Relaxed structures: Fd-3m ZrMo2(100) on Pnma Sb2S3(100)

3 cells of ZrMo2(100) on 2 of Sb2S3(100), with [001] along [010]; the film is strained by +1.2% and −1.4% in the plane and +0.1% along its normal. The learned potential PET-MAD placed the film on the substrate, for up to three pairs of terminations. DFT then relaxed up to 6 Å on each side of the interface, with the rest of the substrate held and the rest of the film rigid, and the same atoms of each slab alone.

The interface (42 Mo, 48 S, 32 Sb and 21 Zr atoms), relaxed in r2SCAN+rVV10:
143
Lattice="-7.6777 0 0 -3.8389 -11.2201 0 0 0 48" pbc="T T F"
S -10.566 -9.139 6.502
S -6.727 -9.139 6.502
Sb -8.645 -10.792 7.191
Sb -4.806 -10.792 7.191
S -8.645 -6.275 7.243
S -4.806 -6.275 7.243
S -6.722 -1.448 8.319
S -2.883 -1.448 8.319
Sb -6.726 -7.391 8.43
Sb -2.887 -7.391 8.43
Sb -8.642 -3.622 9.18
Sb -4.803 -3.622 9.18
S -8.642 -9.914 9.462
S -4.803 -9.914 9.462
S -6.724 -4.971 10.214
S -2.885 -4.971 10.214
Sb -6.729 -0.419 10.555
Sb -2.89 -0.419 10.555
S -4.805 -2.197 11.23
S -0.966 -2.197 11.23
S -6.718 -7.751 12.232
S -2.879 -7.751 12.232
Sb -8.637 -5.997 12.885
Sb -4.799 -5.997 12.885
S -8.637 -10.539 13.156
S -4.799 -10.539 13.156
S -6.718 -4.241 14.005
S -2.879 -4.241 14.005
Sb -10.557 -9.272 14.25
Sb -6.718 -9.272 14.25
Sb -4.799 -1.948 14.906
Sb -0.96 -1.948 14.906
S -8.637 -6.979 15.15
S -4.799 -6.979 15.15
S -6.718 -0.681 15.999
S -2.879 -0.681 15.999
Sb -6.718 -5.224 16.271
Sb -2.879 -5.224 16.271
S -8.637 -3.47 16.923
S -4.799 -3.47 16.923
S -10.557 -9.08 17.954
S -6.718 -9.08 17.954
Sb -8.637 -10.834 18.606
Sb -4.799 -10.834 18.606
S -8.637 -6.291 18.878
S -4.799 -6.291 18.878
S -6.718 -1.369 19.727
S -2.879 -1.369 19.727
Sb -6.718 -7.558 19.971
Sb -2.879 -7.558 19.971
Sb -8.637 -3.662 20.627
Sb -4.799 -3.662 20.627
S -8.637 -9.851 20.872
S -4.799 -9.851 20.872
S -6.718 -4.929 21.721
S -2.879 -4.929 21.721
Sb -6.718 -0.387 21.992
Sb -2.879 -0.387 21.992
S -4.799 -2.14 22.645
S -0.96 -2.14 22.645
S -2.968 -7.798 23.448
S -6.7 -7.551 23.664
S -8.448 -10.398 24.407
Sb -8.836 -6.363 24.428
S -4.893 -10.577 24.786
Sb -5.121 -5.184 25.016
Sb -6.586 -9.003 25.622
Sb -10.032 -8.773 25.584
Sb -1.799 -1.594 25.758
S -2.948 -4.358 25.928
Sb -4.529 -1.091 26.032
S -4.597 -7.238 26.418
S -6.923 -4.503 26.525
Sb -1.984 -3.665 28.253
S -5.13 -10.141 28.393
S -9.003 -6.869 28.364
S -4.761 -2.735 28.455
Sb -5.358 -6.743 28.744
S -9.269 -10.603 29.004
S -7.766 -1.851 29.046
Zr -6.76 -4.237 29.116
Zr -3.024 -0.747 29.081
Zr -2.918 -8.407 29.46
Mo -3.838 -11.018 30.334
Mo -7.609 -7.258 30.283
Mo -1.924 -5.457 30.326
Mo -5.856 -9.029 30.386
Mo -3.753 -3.629 30.415
Mo -5.702 -1.566 30.356
Zr -0.99 -2.55 31.337
Zr -8.557 -10.015 31.39
Zr -4.711 -6.285 31.471
Mo -5.75 -10.971 32.223
Mo -9.553 -7.244 32.245
Mo -7.64 -5.363 32.207
Mo -5.73 -3.49 32.244
Mo -3.805 -1.634 32.224
Mo -3.825 -9.114 32.26
Zr -6.682 -8.14 33.226
Zr -2.82 -4.431 33.229
Zr -6.685 -0.68 33.182
Mo -7.648 -3.486 34.134
Mo -1.883 -1.616 34.129
Mo -7.642 -10.968 34.155
Mo -9.562 -9.103 34.161
Mo -3.795 -7.231 34.169
Mo -5.722 -5.352 34.153
Zr -4.757 -10.03 35.1
Zr -8.596 -6.29 35.1
Zr -4.757 -2.55 35.1
Mo -9.556 -10.964 36.048
Mo -7.638 -9.094 36.05
Mo -5.717 -7.224 36.048
Mo -3.799 -5.354 36.05
Mo -1.878 -3.484 36.048
Mo -7.638 -1.614 36.05
Zr -2.836 -8.157 36.998
Zr -6.675 -4.417 36.998
Zr -2.836 -0.677 36.998
Mo -3.794 -10.959 37.962
Mo -5.719 -9.099 37.957
Mo -7.633 -7.219 37.962
Mo -1.88 -5.359 37.957
Mo -3.794 -3.479 37.962
Mo -5.719 -1.619 37.957
Zr -8.595 -10.026 38.854
Zr -4.756 -6.286 38.854
Zr -0.917 -2.546 38.854
Mo -3.798 -9.088 39.849
Mo -7.637 -5.348 39.849
Mo -3.798 -1.608 39.849
Mo -5.711 -10.967 39.852
Mo -9.55 -7.227 39.852
Mo -5.711 -3.487 39.852
Zr -6.673 -8.152 40.725
Zr -2.834 -4.412 40.725
Zr -6.673 -0.672 40.725
Mo -7.783 -10.886 41.54
Mo -3.945 -7.146 41.54
Mo -7.783 -3.406 41.54
Mo -9.39 -9.18 41.562
Mo -5.551 -5.439 41.562
Mo -1.712 -1.699 41.562

The strained slab of Fd-3m ZrMo2(100) alone (42 Mo and 21 Zr atoms), relaxed in r2SCAN+rVV10:
63
Lattice="-7.6777 0 0 -3.8389 -11.2201 0 0 0 25.6" pbc="T T F"
Zr -2.825 -0.663 6.85
Zr -2.84 -8.155 6.856
Zr -6.638 -4.388 6.854
Mo -11.385 -10.998 7.599
Mo -5.796 -9.068 7.635
Mo -7.559 -7.204 7.615
Mo -1.916 -5.351 7.626
Mo -3.701 -3.485 7.65
Mo -5.79 -1.545 7.599
Zr -8.585 -10.016 8.546
Zr -4.745 -6.279 8.55
Zr -0.901 -2.527 8.546
Mo -3.794 -9.096 9.436
Mo -7.613 -5.338 9.446
Mo -5.694 -3.453 9.435
Mo -3.774 -1.599 9.448
Mo -5.714 -10.945 9.453
Mo -9.555 -7.214 9.452
Zr -6.666 -8.142 10.385
Zr -2.823 -4.406 10.385
Zr -6.662 -0.662 10.382
Mo -7.629 -10.956 11.35
Mo -9.545 -9.072 11.343
Mo -3.784 -7.217 11.347
Mo -5.706 -5.329 11.344
Mo -7.617 -3.474 11.342
Mo -1.857 -1.59 11.35
Zr -4.743 -10.012 12.286
Zr -8.582 -6.272 12.286
Zr -4.743 -2.532 12.286
Mo -9.542 -10.946 13.233
Mo -7.624 -9.076 13.235
Mo -5.703 -7.206 13.233
Mo -3.785 -5.336 13.235
Mo -1.864 -3.466 13.233
Mo -7.624 -1.596 13.235
Zr -2.822 -8.14 14.183
Zr -6.661 -4.4 14.183
Zr -2.822 -0.66 14.183
Mo -3.78 -10.941 15.147
Mo -5.704 -9.082 15.143
Mo -7.619 -7.201 15.147
Mo -1.866 -5.342 15.143
Mo -3.78 -3.461 15.147
Mo -5.704 -1.602 15.143
Zr -8.581 -10.009 16.039
Zr -4.742 -6.269 16.039
Zr -0.903 -2.529 16.039
Mo -5.697 -10.949 17.037
Mo -3.784 -9.071 17.034
Mo -9.536 -7.209 17.037
Mo -7.623 -5.331 17.034
Mo -5.697 -3.469 17.037
Mo -3.784 -1.591 17.034
Zr -6.659 -8.135 17.91
Zr -2.82 -4.395 17.91
Zr -6.659 -0.655 17.91
Mo -7.769 -10.869 18.725
Mo -9.376 -9.162 18.747
Mo -3.93 -7.129 18.725
Mo -5.537 -5.422 18.747
Mo -7.769 -3.389 18.725
Mo -1.698 -1.682 18.747

The interface (42 Mo, 48 S, 32 Sb and 21 Zr atoms), relaxed in r2SCAN+rVV10:
143
Lattice="-7.6777 0 0 -3.8389 -11.2201 0 0 0 50.4" pbc="T T F"
S -10.566 -9.139 7.447
S -6.727 -9.139 7.447
Sb -8.645 -10.792 8.137
Sb -4.806 -10.792 8.137
S -8.645 -6.275 8.188
S -4.806 -6.275 8.188
S -6.722 -1.448 9.264
S -2.883 -1.448 9.264
Sb -6.726 -7.391 9.375
Sb -2.887 -7.391 9.375
Sb -8.642 -3.622 10.125
Sb -4.803 -3.622 10.125
S -8.642 -9.914 10.407
S -4.803 -9.914 10.407
S -6.724 -4.971 11.159
S -2.885 -4.971 11.159
Sb -6.729 -0.419 11.5
Sb -2.89 -0.419 11.5
S -4.805 -2.197 12.176
S -0.966 -2.197 12.176
S -6.718 -7.751 13.178
S -2.879 -7.751 13.178
Sb -8.637 -5.997 13.83
Sb -4.799 -5.997 13.83
S -8.637 -10.539 14.102
S -4.799 -10.539 14.102
S -6.718 -4.241 14.95
S -2.879 -4.241 14.95
Sb -10.557 -9.272 15.195
Sb -6.718 -9.272 15.195
Sb -4.799 -1.948 15.851
Sb -0.96 -1.948 15.851
S -8.637 -6.979 16.096
S -4.799 -6.979 16.096
S -6.718 -0.681 16.944
S -2.879 -0.681 16.944
Sb -6.718 -5.224 17.216
Sb -2.879 -5.224 17.216
S -8.637 -3.47 17.868
S -4.799 -3.47 17.868
S -10.557 -9.08 18.899
S -6.718 -9.08 18.899
Sb -8.637 -10.834 19.552
Sb -4.799 -10.834 19.552
S -8.637 -6.291 19.823
S -4.799 -6.291 19.823
S -6.718 -1.369 20.672
S -2.879 -1.369 20.672
Sb -6.718 -7.558 20.917
Sb -2.879 -7.558 20.917
Sb -8.637 -3.662 21.573
Sb -4.799 -3.662 21.573
S -8.637 -9.851 21.817
S -4.799 -9.851 21.817
S -6.718 -4.929 22.666
S -2.879 -4.929 22.666
Sb -6.718 -0.387 22.938
Sb -2.879 -0.387 22.938
S -4.799 -2.14 23.59
S -0.96 -2.14 23.59
S -6.55 -7.839 24.33
Sb -8.833 -5.652 25.18
Sb -5.198 -6.018 25.323
S -9.727 -7.982 25.488
S -4.835 -10.368 25.675
S -8.385 -11.03 26.04
Sb -6.901 -9.091 26.468
S -2.743 -4.293 26.535
S -6.989 -4.98 26.662
Sb -0.847 -1.39 26.702
Sb -10.675 -8.902 27.574
S -4.831 -7.169 27.646
Sb -3.512 -1.305 27.695
Sb -3.751 -5.069 28.703
S -9.188 -7.39 28.965
S -5.927 -10.548 29.054
S -0.828 -2.34 29.53
S -6.274 -0.116 29.64
Sb -7.202 -5.138 30.416
Mo -6.459 -2.271 30.779
S -3.921 -1.933 30.812
Mo -2.435 -6.044 30.895
Mo -0.701 -0.314 30.862
Mo -8.152 -7.949 31.045
Mo -6.506 -9.648 31.132
Mo -4.534 -4.273 31.069
Zr -1.647 -3.259 31.795
Zr -9.234 -10.723 31.898
Zr -5.374 -6.997 31.988
Mo -4.423 -9.751 32.839
Mo -10.184 -7.882 32.828
Mo -2.548 -0.421 32.836
Mo -8.303 -6.044 32.932
Mo -6.399 -4.133 32.948
Mo -4.561 -2.335 33.046
Zr -7.376 -1.346 33.713
Zr -3.518 -5.098 33.824
Zr -7.34 -8.832 33.874
Mo -10.225 -9.765 34.757
Mo -4.452 -7.916 34.767
Mo -6.385 -6.049 34.802
Mo -8.337 -4.139 34.76
Mo -2.538 -2.285 34.76
Mo -4.473 -0.404 34.788
Zr -5.417 -10.713 35.706
Zr -9.277 -6.965 35.725
Zr -5.444 -3.22 35.757
Mo -8.312 -9.768 36.668
Mo -6.391 -7.898 36.666
Mo -4.474 -6.028 36.668
Mo -2.553 -4.158 36.666
Mo -8.312 -2.288 36.668
Mo -6.391 -0.418 36.666
Zr -3.512 -8.833 37.616
Zr -7.351 -5.093 37.616
Zr -3.512 -1.353 37.616
Mo -6.397 -9.77 38.568
Mo -8.302 -7.902 38.568
Mo -2.558 -6.03 38.568
Mo -4.463 -4.162 38.568
Mo -6.397 -2.29 38.568
Mo -0.625 -0.422 38.568
Zr -9.268 -10.7 39.504
Zr -5.429 -6.96 39.504
Zr -1.59 -3.22 39.504
Mo -4.468 -9.759 40.427
Mo -10.218 -7.899 40.442
Mo -8.307 -6.019 40.427
Mo -6.38 -4.159 40.442
Mo -4.468 -2.279 40.427
Mo -2.541 -0.419 40.442
Zr -7.338 -8.825 41.363
Zr -3.499 -5.084 41.363
Zr -7.338 -1.344 41.363
Mo -10.12 -9.799 42.255
Mo -4.542 -7.857 42.253
Mo -6.281 -6.059 42.255
Mo -8.381 -4.117 42.253
Mo -2.443 -2.319 42.255
Mo -4.542 -0.377 42.253
Zr -5.386 -10.663 43.022
Zr -9.224 -6.923 43.022
Zr -5.386 -3.183 43.022

The strained slab of Fd-3m ZrMo2(100) alone (42 Mo and 21 Zr atoms), relaxed in r2SCAN+rVV10:
63
Lattice="-7.6777 0 0 -3.8389 -11.2201 0 0 0 25.6" pbc="T T F"
Mo -6.656 -9.705 6.827
Mo -4.225 -4.309 6.826
Mo -8.09 -8.054 6.905
Mo -2.787 -5.955 6.905
Mo -6.654 -2.322 6.924
Mo -0.385 -0.467 6.921
Zr -9.256 -10.765 7.712
Zr -5.438 -7.008 7.691
Zr -1.622 -3.246 7.712
Mo -4.477 -9.823 8.597
Mo -10.257 -7.978 8.613
Mo -8.299 -6.035 8.612
Mo -6.401 -4.192 8.597
Mo -4.47 -2.307 8.602
Mo -2.57 -0.485 8.603
Zr -7.36 -8.878 9.616
Zr -3.517 -5.135 9.615
Zr -7.358 -1.396 9.622
Mo -10.223 -9.809 10.527
Mo -4.484 -7.94 10.51
Mo -6.392 -6.072 10.509
Mo -8.331 -4.202 10.527
Mo -2.549 -2.326 10.532
Mo -4.489 -0.466 10.532
Zr -5.441 -10.741 11.49
Zr -9.276 -7.005 11.49
Zr -5.434 -3.271 11.49
Mo -8.318 -9.811 12.428
Mo -6.397 -7.941 12.427
Mo -4.479 -6.071 12.428
Mo -2.558 -4.201 12.427
Mo -8.318 -2.331 12.428
Mo -6.397 -0.461 12.427
Zr -3.517 -8.876 13.377
Zr -7.356 -5.135 13.377
Zr -3.517 -1.395 13.377
Mo -6.402 -9.813 14.328
Mo -8.308 -7.944 14.329
Mo -2.563 -6.073 14.328
Mo -4.469 -4.204 14.329
Mo -6.402 -2.333 14.328
Mo -0.63 -0.464 14.329
Zr -9.273 -10.742 15.265
Zr -5.434 -7.003 15.265
Zr -1.595 -3.262 15.265
Mo -4.473 -9.801 16.188
Mo -10.224 -7.942 16.203
Mo -8.312 -6.061 16.188
Mo -6.385 -4.201 16.203
Mo -4.473 -2.321 16.188
Mo -2.546 -0.461 16.203
Zr -7.343 -8.867 17.124
Zr -3.504 -5.127 17.124
Zr -7.343 -1.387 17.124
Mo -10.126 -9.841 18.015
Mo -4.547 -7.9 18.013
Mo -6.287 -6.101 18.015
Mo -8.386 -4.16 18.013
Mo -2.448 -2.361 18.015
Mo -4.547 -0.419 18.013
Zr -5.391 -10.705 18.782
Zr -9.23 -6.965 18.782
Zr -5.391 -3.225 18.782
